Relaxed structures from a DFT study of Bi at the Σ5 (210)[001] symmetric tilt grain boundary in fcc Al

They can include metastable forms and reference structures, such as a clean host or a free molecule. Learned potentials proposed many of the starting structures, and made any amorphous part.

A periodic cell (255 Al and 1 Bi atoms), relaxed in r2SCAN:
256
Lattice="15.9786 0 0 0 15.9786 0 0 0 15.9786" pbc="T T T"
Al 3.994 0 0.001
Al 7.999 0 0.001
Bi 11.983 0 0.001
Al 15.967 0 0.001
Al 1.998 1.998 0.002
Al 5.989 1.998 0.002
Al 0.032 4.027 -0.001
Al 3.994 3.995 0.002
Al 7.955 4.027 -0.001
Al 11.983 3.985 0.001
Al 2.007 6.002 0.002
Al 5.98 6.002 0.002
Al 9.986 5.994 0.002
Al 13.98 5.994 0.002
Al 0 7.989 0.001
Al 3.994 7.989 0.001
Al 7.987 7.99 0.001
Al 11.983 7.989 0.001
Al 2.007 9.977 0
Al 5.98 9.977 0
Al 9.986 9.985 -0.001
Al 13.98 9.985 -0.001
Al 0.032 11.952 0.002
Al 3.994 11.984 -0.001
Al 7.955 11.952 0.002
Al 11.983 11.994 0
Al 9.887 13.883 0.003
Al 14.079 13.883 0.003
Al 1.998 13.981 0
Al 5.989 13.981 0
Al 1.998 0.001 1.998
Al 5.989 0.001 1.998
Al 0.023 2.015 2.016
Al 3.994 1.998 1.999
Al 7.965 2.015 2.016
Al 2.006 4.002 2.002
Al 5.981 4.003 2.002
Al 9.97 4.019 2.016
Al 13.996 4.019 2.017
Al 0.005 6.002 2.003
Al 3.994 5.996 2.001
Al 7.982 6.003 2.003
Al 11.983 5.994 1.999
Al 2.001 7.99 2.001
Al 5.986 7.99 2.001
Al 9.985 7.989 1.999
Al 13.981 7.989 1.999
Al 0.006 9.977 2.002
Al 3.994 9.984 2
Al 7.981 9.977 2.002
Al 11.983 9.986 1.999
Al 2.006 11.978 2.001
Al 5.982 11.978 2.001
Al 9.969 11.959 2.014
Al 13.997 11.959 2.014
Al 0.025 13.965 2.014
Al 3.994 13.981 1.998
Al 7.962 13.965 2.014
Al 11.983 2.095 2.095
Al 11.983 13.885 2.094
Al 9.887 15.976 2.096
Al 14.079 15.976 2.096
Al 0.032 -0.001 4.027
Al 3.994 0.002 3.995
Al 7.955 -0.001 4.027
Al 11.983 0.001 3.986
Al 2.006 2.002 4.003
Al 5.981 2.002 4.003
Al 9.97 2.016 4.019
Al 13.996 2.016 4.019
Al 0.008 4.004 4.005
Al 3.994 4 4
Al 7.979 4.004 4.005
Al 11.983 4.028 4.028
Al 1.999 5.996 3.999
Al 5.989 5.996 3.999
Al 9.981 6.003 4.003
Al 13.985 6.003 4.003
Al 0.004 7.99 3.999
Al 3.994 7.99 3.997
Al 7.983 7.99 3.999
Al 11.983 7.989 3.996
Al 1.999 9.984 3.997
Al 5.988 9.984 3.997
Al 9.982 9.977 4.002
Al 13.984 9.977 4.002
Al 0.007 11.976 4.003
Al 3.994 11.981 3.998
Al 7.981 11.977 4.003
Al 11.983 11.951 4.028
Al 2.006 13.978 4.001
Al 5.982 13.978 4.001
Al 9.969 13.965 4.021
Al 13.998 13.965 4.021
Al 2.007 0.001 6.003
Al 5.98 0.001 6.003
Al 9.986 0.002 5.995
Al 13.98 0.002 5.995
Al 0.005 2.002 6.003
Al 3.994 2 5.996
Al 7.982 2.003 6.003
Al 11.983 1.999 5.995
Al 1.999 3.998 5.997
Al 5.989 3.998 5.997
Al 9.981 4.002 6.003
Al 13.985 4.002 6.003
Al 0.002 5.996 5.996
Al 3.994 5.994 5.995
Al 7.985 5.996 5.996
Al 11.983 6.003 6.003
Al 1.998 7.99 5.995
Al 5.99 7.99 5.995
Al 9.983 7.99 5.997
Al 13.983 7.99 5.997
Al 0.002 9.985 5.994
Al 3.994 9.986 5.993
Al 7.986 9.985 5.994
Al 11.983 9.977 6.003
Al 1.999 11.982 5.996
Al 5.988 11.982 5.996
Al 9.982 11.977 6.002
Al 13.984 11.977 6.002
Al 0.006 13.977 6.003
Al 3.994 13.979 5.995
Al 7.981 13.977 6.003
Al 11.983 13.981 5.994
Al 0 0 7.99
Al 3.994 0 7.99
Al 7.987 0 7.99
Al 11.983 0 7.99
Al 2.001 2 7.99
Al 5.986 2 7.99
Al 9.985 1.999 7.99
Al 13.981 1.999 7.99
Al 0.004 3.999 7.99
Al 3.994 3.997 7.991
Al 7.983 3.999 7.99
Al 11.983 3.995 7.989
Al 1.998 5.995 7.991
Al 5.99 5.995 7.991
Al 9.983 5.996 7.99
Al 13.983 5.996 7.99
Al 0.001 7.989 7.99
Al 3.994 7.989 7.99
Al 7.986 7.99 7.99
Al 11.983 7.989 7.99
Al 1.998 9.984 7.989
Al 5.99 9.985 7.989
Al 9.983 9.983 7.989
Al 13.983 9.983 7.989
Al 0.004 11.98 7.989
Al 3.994 11.982 7.989
Al 7.984 11.98 7.989
Al 11.983 11.983 7.991
Al 2.001 13.979 7.989
Al 5.986 13.979 7.989
Al 9.985 13.98 7.99
Al 13.981 13.98 7.99
Al 2.007 -0.001 9.977
Al 5.98 -0.001 9.977
Al 9.986 -0.001 9.985
Al 13.98 -0.001 9.985
Al 0.006 2.002 9.977
Al 3.994 2 9.985
Al 7.981 2.002 9.977
Al 11.983 1.998 9.986
Al 1.999 3.997 9.984
Al 5.988 3.997 9.984
Al 9.982 4.002 9.978
Al 13.984 4.002 9.978
Al 0.002 5.994 9.986
Al 3.994 5.993 9.986
Al 7.985 5.994 9.986
Al 11.983 6.002 9.977
Al 1.998 7.989 9.985
Al 5.99 7.989 9.985
Al 9.983 7.989 9.983
Al 13.983 7.989 9.983
Al 0.002 9.983 9.984
Al 3.994 9.985 9.985
Al 7.985 9.983 9.984
Al 11.983 9.976 9.977
Al 1.999 11.981 9.983
Al 5.989 11.981 9.983
Al 9.981 11.977 9.976
Al 13.985 11.976 9.976
Al 0.005 13.976 9.977
Al 3.994 13.979 9.983
Al 7.982 13.977 9.977
Al 11.983 13.98 9.985
Al 0.032 0.002 11.953
Al 3.994 -0.002 11.984
Al 7.955 0.002 11.953
Al 11.983 0 11.994
Al 2.006 2.001 11.978
Al 5.982 2.001 11.978
Al 9.969 2.014 11.959
Al 13.997 2.014 11.959
Al 0.007 4.002 11.977
Al 3.994 3.998 11.982
Al 7.981 4.002 11.977
Al 11.983 4.028 11.952
Al 1.999 5.995 11.982
Al 5.988 5.995 11.982
Al 9.982 6.002 11.977
Al 13.984 6.002 11.977
Al 0.004 7.989 11.98
Al 3.994 7.989 11.982
Al 7.984 7.989 11.98
Al 11.983 7.99 11.984
Al 1.999 9.983 11.981
Al 5.989 9.983 11.981
Al 9.981 9.976 11.977
Al 13.985 9.976 11.977
Al 0.008 11.975 11.975
Al 3.994 11.979 11.979
Al 7.979 11.975 11.975
Al 11.983 11.951 11.952
Al 2.006 13.977 11.977
Al 5.981 13.977 11.977
Al 9.97 13.963 11.96
Al 13.996 13.963 11.96
Al 9.887 0.003 13.884
Al 14.079 0.003 13.884
Al 11.983 2.094 13.886
Al 11.983 13.884 13.885
Al 1.998 -0.001 13.982
Al 5.989 -0.001 13.982
Al 0.025 2.014 13.965
Al 3.994 1.997 13.982
Al 7.962 2.014 13.965
Al 2.006 4.001 13.979
Al 5.982 4.001 13.979
Al 9.969 4.02 13.965
Al 13.997 4.02 13.965
Al 0.006 6.002 13.977
Al 3.994 5.995 13.98
Al 7.981 6.002 13.977
Al 11.983 5.993 13.981
Al 2.001 7.989 13.979
Al 5.986 7.989 13.979
Al 9.985 7.99 13.981
Al 13.981 7.99 13.981
Al 0.005 9.977 13.977
Al 3.994 9.983 13.979
Al 7.982 9.977 13.977
Al 11.983 9.985 13.981
Al 2.006 11.976 13.978
Al 5.981 11.976 13.978
Al 9.97 11.96 13.963
Al 13.996 11.96 13.963
Al 0.023 13.964 13.964
Al 3.994 13.98 13.981
Al 7.965 13.964 13.964
Al 9.887 2.096 15.977
Al 14.079 2.095 15.977

A periodic cell (256 Al and 1 Bi atoms), relaxed in r2SCAN:
257
Lattice="15.9786 0 0 0 15.9786 0 0 0 15.9786" pbc="T T T"
Bi 0.106 0.003 0.004
Al 4.023 0.004 0.004
Al 8.04 0.004 0.004
Al 10.793 0.003 0.004
Al 13.145 0.004 0.004
Al 6.016 2.006 0.006
Al 2.144 2.11 0.003
Al 9.837 2.302 0.007
Al 14.064 2.359 0
Al 4.055 4.04 0.004
Al 0.106 4.06 0.005
Al 7.917 4.09 0.006
Al 11.971 4.059 0.004
Al 2.039 6.022 0.005
Al 5.996 6.039 0.005
Al 9.987 6.008 0.006
Al 14.011 5.995 0.007
Al 0.025 7.993 0.004
Al 4.011 7.993 0.004
Al 8.003 7.993 0.004
Al 12.004 7.993 0.004
Al 5.996 9.947 0.003
Al 2.038 9.964 0.002
Al 9.987 9.978 0.002
Al 14.011 9.991 0.001
Al 0.107 11.926 0.003
Al 4.055 11.946 0.004
Al 7.917 11.896 0.002
Al 11.971 11.927 0.003
Al 14.064 13.627 0.008
Al 9.837 13.683 0
Al 2.144 13.876 0.005
Al 6.016 13.98 0.002
Al 11.977 1.926 1.926
Al 11.976 14.064 1.922
Al 6.016 0.006 2.006
Al 4.045 2.023 2.023
Al 7.96 2.039 2.04
Al 2.049 4.032 2.028
Al 6.003 4.024 2.018
Al 0.026 6.01 2.013
Al 4.017 6.014 2.014
Al 8.002 6.017 2.018
Al 11.998 6.018 2.01
Al 2.019 7.993 2.011
Al 6.011 7.994 2.015
Al 9.999 7.993 2.006
Al 14.004 7.992 2.003
Al 0.026 9.977 2.013
Al 4.02 9.973 2.014
Al 8.002 9.972 2.017
Al 11.996 9.969 2.007
Al 9.999 11.95 2.045
Al 2.051 11.954 2.024
Al 6.003 11.965 2.016
Al 4.045 13.966 2.02
Al 7.961 13.953 2.033
Al 2.144 0.003 2.11
Al 0.048 2.115 2.116
Al 9.996 4.041 2.05
Al 13.985 4.054 2.066
Al 13.981 11.93 2.062
Al 0.048 13.872 2.114
Al 9.837 0.007 2.303
Al 14.064 -0.001 2.359
Al 4.056 0.004 4.04
Al 2.049 2.028 4.032
Al 6.003 2.018 4.025
Al 9.996 2.05 4.041
Al 0.028 4.041 4.042
Al 4.021 4.018 4.018
Al 8 4.019 4.019
Al 11.991 3.999 3.999
Al 2.021 6.012 4.013
Al 6.011 6.007 4.011
Al 10.004 6.013 4.016
Al 13.996 6.018 4.02
Al 0.019 7.993 4.009
Al 4.017 7.995 4.009
Al 8.008 7.995 4.012
Al 12 7.993 4.007
Al 2.022 9.977 4.012
Al 6.011 9.982 4.009
Al 10.004 9.975 4.014
Al 13.996 9.969 4.02
Al 0.029 11.945 4.041
Al 4.021 11.972 4.015
Al 8 11.97 4.016
Al 11.993 11.989 3.997
Al 9.999 13.941 4.037
Al 2.051 13.962 4.033
Al 6.003 13.971 4.021
Al 0.107 0.004 4.06
Al 7.917 0.006 4.091
Al 11.971 0.004 4.059
Al 13.985 2.066 4.055
Al 13.981 13.924 4.056
Al 2.039 0.005 6.022
Al 5.996 0.005 6.039
Al 9.987 0.006 6.008
Al 14.012 0.006 5.995
Al 0.026 2.013 6.011
Al 4.017 2.013 6.014
Al 8.002 2.018 6.017
Al 11.998 2.01 6.018
Al 2.021 4.013 6.012
Al 6.011 4.011 6.007
Al 10.004 4.016 6.013
Al 13.996 4.019 6.019
Al 0.019 6.012 6.012
Al 4.015 6.005 6.005
Al 8.009 6.005 6.005
Al 12.001 6 6
Al 2.02 7.994 6.004
Al 6.01 7.995 6.004
Al 10.005 7.994 6.004
Al 13.998 7.993 6.007
Al 0.02 9.975 6.011
Al 4.016 9.984 6.002
Al 8.006 9.982 6.004
Al 12.001 9.989 5.997
Al 2.022 11.975 6.009
Al 6.011 11.977 6.004
Al 10.004 11.972 6.011
Al 13.996 11.966 6.017
Al 0.026 13.973 6.009
Al 4.02 13.973 6.013
Al 8.002 13.969 6.015
Al 11.996 13.979 6.018
Al 0.025 0.004 7.993
Al 4.011 0.004 7.993
Al 8.003 0.003 7.993
Al 12.004 0.004 7.993
Al 2.019 2.011 7.994
Al 6.011 2.014 7.995
Al 9.999 2.005 7.993
Al 14.004 2.003 7.992
Al 0.019 4.009 7.993
Al 4.017 4.009 7.995
Al 8.008 4.012 7.995
Al 12 4.007 7.994
Al 2.02 6.004 7.995
Al 6.01 6.003 7.995
Al 10.005 6.004 7.994
Al 13.998 6.007 7.994
Al 0.02 7.993 7.993
Al 4.013 7.993 7.993
Al 8.007 7.993 7.993
Al 12 7.993 7.993
Al 2.02 9.982 7.992
Al 6.01 9.982 7.992
Al 10.005 9.982 7.992
Al 13.998 9.979 7.993
Al 0.019 11.977 7.994
Al 4.017 11.977 7.991
Al 8.008 11.974 7.992
Al 12 11.979 7.993
Al 2.019 13.975 7.993
Al 6.011 13.971 7.992
Al 9.999 13.981 7.994
Al 14.004 13.983 7.995
Al 5.996 0.003 9.947
Al 2.038 0.002 9.965
Al 9.987 0.001 9.978
Al 14.011 0.001 9.992
Al 0.026 2.012 9.977
Al 4.019 2.013 9.973
Al 8.002 2.016 9.972
Al 11.996 2.007 9.969
Al 2.022 4.011 9.977
Al 6.011 4.009 9.982
Al 10.004 4.014 9.976
Al 13.996 4.02 9.97
Al 0.02 6.011 9.975
Al 4.016 6.001 9.985
Al 8.006 6.003 9.983
Al 12.001 5.997 9.989
Al 2.02 7.992 9.982
Al 6.01 7.991 9.983
Al 10.005 7.992 9.982
Al 13.998 7.992 9.98
Al 0.019 9.974 9.975
Al 4.015 9.981 9.981
Al 8.009 9.981 9.981
Al 12.001 9.986 9.986
Al 2.021 11.973 9.975
Al 6.011 11.975 9.979
Al 10.004 11.97 9.973
Al 13.996 11.966 9.968
Al 0.026 13.973 9.976
Al 4.017 13.972 9.972
Al 8.002 13.968 9.97
Al 11.998 13.976 9.968
Al 0.106 0.003 11.927
Al 4.055 0.003 11.947
Al 7.917 0.002 11.896
Al 11.971 0.003 11.927
Al 9.998 2.044 11.95
Al 13.981 2.062 11.931
Al 0.029 4.041 11.945
Al 0.028 11.945 11.945
Al 9.996 13.936 11.945
Al 13.985 13.92 11.932
Al 2.051 2.024 11.954
Al 6.003 2.015 11.965
Al 4.021 4.014 11.972
Al 8 4.016 11.97
Al 11.992 3.997 11.989
Al 2.022 6.009 11.975
Al 6.011 6.004 11.977
Al 10.004 6.011 11.972
Al 13.996 6.017 11.966
Al 0.019 7.993 11.977
Al 4.017 7.991 11.977
Al 8.008 7.991 11.974
Al 12 7.993 11.979
Al 2.02 9.974 11.973
Al 6.011 9.979 11.976
Al 10.004 9.973 11.97
Al 13.996 9.967 11.967
Al 4.021 11.968 11.969
Al 8 11.967 11.967
Al 11.991 11.987 11.987
Al 2.049 13.958 11.954
Al 6.003 13.968 11.962
Al 14.064 0.008 13.627
Al 9.837 0 13.684
Al 2.144 0.005 13.876
Al 0.048 2.114 13.873
Al 9.998 4.036 13.942
Al 13.981 4.056 13.924
Al 9.996 11.945 13.936
Al 13.985 11.932 13.92
Al 0.048 13.871 13.871
Al 7.96 13.947 13.947
Al 6.016 0.001 13.98
Al 4.045 2.019 13.967
Al 7.96 2.033 13.953
Al 2.051 4.032 13.962
Al 6.003 4.021 13.971
Al 0.026 6.009 13.974
Al 4.02 6.013 13.973
Al 8.002 6.014 13.97
Al 11.996 6.017 13.979
Al 2.019 7.992 13.975
Al 6.011 7.992 13.972
Al 9.999 7.993 13.981
Al 14.004 7.994 13.983
Al 0.026 9.976 13.973
Al 4.017 9.972 13.973
Al 8.002 9.969 13.968
Al 11.998 9.968 13.976
Al 2.049 11.954 13.958
Al 6.003 11.962 13.968
Al 4.045 13.963 13.964
Al 11.974 1.922 14.064
Al 11.977 14.06 14.06

A periodic cell (159 Al and 1 Bi atoms), relaxed in r2SCAN with the first 25 atoms held:
160
Lattice="9.9866 4.4662 0 0 8.9323 0 0 0 29.5646" pbc="T T T"
Al 1.997 0.936 0
Al 0 5.402 0
Al 3.995 5.402 0
Al 7.989 5.402 0
Al 5.992 9.868 0
Al 1.997 3.582 1.27
Al 5.992 3.583 1.27
Al 0 8.049 1.27
Al 3.995 8.049 1.27
Al 7.989 8.049 1.27
Al 0 1.785 1.966
Al 1.997 6.252 1.966
Al 5.992 6.252 1.966
Al 3.995 10.718 1.966
Al 7.989 10.718 1.966
Al 0 1.785 27.598
Al 1.997 6.252 27.598
Al 5.992 6.252 27.598
Al 3.995 10.718 27.598
Al 7.989 10.718 27.598
Al 1.997 3.582 28.295
Al 5.992 3.583 28.295
Al 0 8.049 28.295
Al 3.995 8.049 28.295
Al 7.989 8.049 28.295
Al 0.001 4.486 2.893
Al 3.996 4.486 2.891
Al 7.99 4.487 2.893
Al 1.996 8.953 2.893
Al 5.993 8.953 2.89
Al 1.996 2.664 3.834
Al 3.993 7.132 3.833
Al 7.989 7.129 3.833
Al 5.99 11.598 3.832
Al 9.985 11.598 3.833
Al 1.994 5.358 4.682
Al 5.99 5.357 4.684
Al 9.984 5.357 4.686
Al 3.993 9.825 4.683
Al 7.987 9.823 4.682
Al 0 3.568 5.579
Al 3.995 3.57 5.577
Al 1.996 8.037 5.58
Al 5.992 8.036 5.577
Al 7.99 12.502 5.579
Al 1.999 1.769 6.476
Al 0.001 6.236 6.47
Al 3.994 6.234 6.471
Al 7.994 6.234 6.474
Al 5.995 10.701 6.468
Al 1.998 4.446 7.358
Al 5.997 4.444 7.361
Al 0.003 8.912 7.37
Al 3.996 8.91 7.364
Al 7.995 8.912 7.359
Al 0.003 2.653 8.264
Al 4 2.654 8.251
Al 1.998 7.126 8.257
Al 5.994 7.12 8.253
Al 7.995 11.591 8.254
Al 0.005 5.328 9.136
Al 3.999 5.32 9.139
Al 5.996 9.788 9.136
Al 7.999 5.32 9.159
Al 1.999 9.787 9.158
Al 2.008 3.537 10.025
Al 5.999 3.534 10.036
Al 4 8 10.036
Al 7.992 8.004 10.026
Al 0.008 7.997 10.063
Al 0.006 1.752 10.932
Al 2.017 6.226 10.895
Al 5.989 6.221 10.89
Al 4.009 10.688 10.892
Al 7.983 10.694 10.896
Al 0.003 4.438 11.779
Al 4.019 4.424 11.817
Al 5.976 8.892 11.82
Al 7.98 4.386 11.852
Al 2.014 8.852 11.854
Al 2.058 2.631 12.684
Al 7.935 7.096 12.686
Al 5.962 2.666 12.777
Al 0.003 7.039 12.788
Al 4.034 7.135 12.78
Al 0.006 0.705 13.489
Al 6 5.317 13.507
Al 2.104 5.353 13.486
Al 4 9.784 13.509
Al 7.899 9.819 13.486
Bi 0.011 3.451 14.784
Al 3.996 3.496 14.785
Al 2.028 7.947 14.785
Al 6.012 7.958 14.784
Al 7.976 12.41 14.786
Al 9.985 5.185 16.086
Al 5.991 5.334 16.067
Al 2.093 5.37 16.088
Al 3.994 9.804 16.069
Al 7.893 9.829 16.088
Al 5.964 2.685 16.801
Al 0.005 7.057 16.792
Al 4.035 7.155 16.799
Al 2.062 2.655 16.896
Al 7.937 7.118 16.892
Al 7.979 4.411 17.727
Al 2.013 8.876 17.725
Al 4.017 4.448 17.761
Al 0.002 4.459 17.794
Al 5.976 8.915 17.761
Al 0.003 1.775 18.64
Al 2.012 6.249 18.678
Al 5.987 6.243 18.684
Al 4.008 10.71 18.683
Al 7.979 10.714 18.675
Al 5.996 3.552 19.54
Al 0.004 8.018 19.513
Al 3.997 8.019 19.54
Al 2.007 3.557 19.551
Al 7.991 8.021 19.55
Al 0.005 5.345 20.434
Al 3.998 5.338 20.433
Al 7.997 5.336 20.412
Al 2 9.803 20.413
Al 5.998 9.803 20.435
Al 0.005 2.666 21.306
Al 4 2.666 21.32
Al 1.998 7.139 21.315
Al 5.995 7.134 21.319
Al 7.995 11.604 21.314
Al 1.998 4.455 22.214
Al 5.997 4.454 22.21
Al 0.003 8.922 22.2
Al 3.993 8.921 22.207
Al 7.992 8.921 22.212
Al 1.997 1.773 23.096
Al 0 6.242 23.102
Al 3.994 6.242 23.102
Al 7.99 6.239 23.095
Al 5.993 10.707 23.102
Al -0.001 3.571 23.991
Al 3.994 3.573 23.994
Al 7.988 3.573 23.99
Al 1.995 8.039 23.992
Al 5.99 8.039 23.994
Al 1.995 5.357 24.884
Al 5.992 5.358 24.883
Al 9.985 5.357 24.881
Al 3.992 9.824 24.882
Al 7.989 9.824 24.883
Al 1.998 2.661 25.735
Al 0 7.128 25.734
Al 3.994 7.127 25.737
Al 7.991 7.128 25.735
Al 5.992 11.595 25.735
Al 3.994 4.484 26.672
Al 7.988 4.483 26.67
Al 1.997 8.95 26.671
Al 5.991 8.948 26.671
Al 9.985 8.949 26.671

A periodic cell (159 Al and 1 Bi atoms), relaxed in r2SCAN with the first 25 atoms held:
160
Lattice="9.9866 4.4662 0 0 8.9323 0 0 0 29.5646" pbc="T T T"
Al 1.997 0.936 0
Al 0 5.402 0
Al 3.995 5.402 0
Al 7.989 5.402 0
Al 5.992 9.868 0
Al 1.997 3.582 1.27
Al 5.992 3.583 1.27
Al 0 8.049 1.27
Al 3.995 8.049 1.27
Al 7.989 8.049 1.27
Al 0 1.785 1.966
Al 1.997 6.252 1.966
Al 5.992 6.252 1.966
Al 3.995 10.718 1.966
Al 7.989 10.718 1.966
Al 0 1.785 27.598
Al 1.997 6.252 27.598
Al 5.992 6.252 27.598
Al 3.995 10.718 27.598
Al 7.989 10.718 27.598
Al 1.997 3.582 28.295
Al 5.992 3.583 28.295
Al 0 8.049 28.295
Al 3.995 8.049 28.295
Al 7.989 8.049 28.295
Al 0.002 4.479 2.895
Al 3.996 4.479 2.893
Al 7.989 4.479 2.894
Al 1.999 8.947 2.893
Al 5.995 8.945 2.897
Al 1.996 2.651 3.837
Al 0.001 7.119 3.833
Al 3.994 7.12 3.832
Al 7.99 7.119 3.838
Al 5.99 11.587 3.836
Al 0.001 0.875 4.689
Al 1.996 5.341 4.688
Al 5.988 5.342 4.686
Al 3.993 9.808 4.688
Al 7.991 9.807 4.684
Al 0.006 3.548 5.585
Al 3.992 3.549 5.586
Al 2 8.018 5.583
Al 5.991 8.014 5.585
Al 7.993 12.482 5.584
Al 2.001 1.741 6.486
Al 0.006 6.209 6.476
Al 3.996 6.211 6.474
Al 7.997 6.211 6.475
Al 5.993 10.676 6.475
Al 2.002 4.415 7.38
Al 5.998 4.418 7.361
Al 0.012 8.884 7.376
Al 3.994 8.885 7.374
Al 7.991 8.884 7.361
Al 0.007 2.621 8.26
Al 3.996 2.621 8.261
Al 2.002 7.094 8.258
Al 5.998 7.092 8.262
Al 7.993 11.555 8.262
Al 0 5.291 9.145
Al 4.01 5.291 9.143
Al 8.002 5.286 9.147
Al 5.992 9.755 9.146
Al 2.006 9.753 9.199
Al 2.007 3.493 10.049
Al 5.985 3.491 10.032
Al 8.016 7.956 10.035
Al 0.006 7.954 10.054
Al 4.009 7.957 10.056
Al 2.006 6.171 10.888
Al 6.023 6.182 10.907
Al 9.978 6.169 10.933
Al 4.019 10.637 10.936
Al 7.975 10.651 10.905
Al 7.939 4.349 11.8
Al 4.024 4.409 11.841
Al 6.061 8.819 11.8
Al 9.97 8.881 11.829
Al 2.004 8.751 11.895
Al 4.09 7.05 12.759
Al 8.033 7.08 12.802
Al 5.967 11.549 12.807
Al 9.918 11.51 12.762
Bi 1.998 2.625 13.288
Al 9.836 5.114 13.517
Al 6.05 5.282 13.522
Al 2.021 5.537 13.517
Al 4.166 9.585 13.521
Al 7.96 9.748 13.521
Al 6.068 7.934 14.813
Al 2.01 8.047 14.823
Al 7.935 12.397 14.81
Al 4.202 3.664 14.965
Al 9.79 8.113 14.988
Al 1.989 5.402 16.071
Al 6.037 5.411 16.097
Al 9.962 5.418 16.056
Al 4.015 9.886 16.058
Al 7.942 9.874 16.099
Al 1.997 2.736 16.788
Al 4.008 7.198 16.779
Al 9.979 11.665 16.781
Al 6.012 2.727 16.863
Al 7.973 7.193 16.869
Al 3.996 4.51 17.733
Al 8.009 4.489 17.736
Al 1.999 8.969 17.694
Al 5.974 8.955 17.735
Al 9.983 8.979 17.739
Al 1.998 6.314 18.645
Al 0.011 1.838 18.661
Al 3.986 1.84 18.659
Al 5.981 6.299 18.679
Al 7.999 10.765 18.679
Al 1.999 3.61 19.514
Al 5.991 3.607 19.534
Al 0.012 8.071 19.516
Al 3.987 8.072 19.517
Al 7.991 8.073 19.538
Al 2.001 0.919 20.407
Al 0.01 5.387 20.419
Al 3.989 5.387 20.417
Al 7.995 5.383 20.412
Al 5.991 9.849 20.412
Al 0.002 2.71 21.305
Al 3.992 2.71 21.306
Al 1.999 7.179 21.304
Al 5.989 7.178 21.309
Al 7.992 11.645 21.309
Al 0 0.025 22.199
Al 1.998 4.489 22.2
Al 5.991 4.492 22.203
Al 3.993 8.957 22.197
Al 7.99 8.957 22.204
Al 1.997 1.804 23.09
Al 0 6.271 23.094
Al 3.991 6.27 23.093
Al 7.989 6.272 23.091
Al 5.989 10.736 23.09
Al 3.991 3.596 23.985
Al 7.986 3.598 23.987
Al 1.994 8.063 23.985
Al 5.988 8.063 23.987
Al 9.983 8.062 23.986
Al 1.994 5.376 24.877
Al 5.989 5.379 24.879
Al 9.985 5.377 24.876
Al 3.99 9.843 24.877
Al 7.987 9.844 24.88
Al 1.997 2.677 25.731
Al 0.001 7.141 25.733
Al 3.994 7.142 25.733
Al 7.99 7.142 25.732
Al 5.989 11.608 25.732
Al 3.992 4.491 26.668
Al 7.989 4.491 26.669
Al 1.996 8.957 26.669
Al 5.989 8.955 26.668
Al 9.986 8.956 26.669
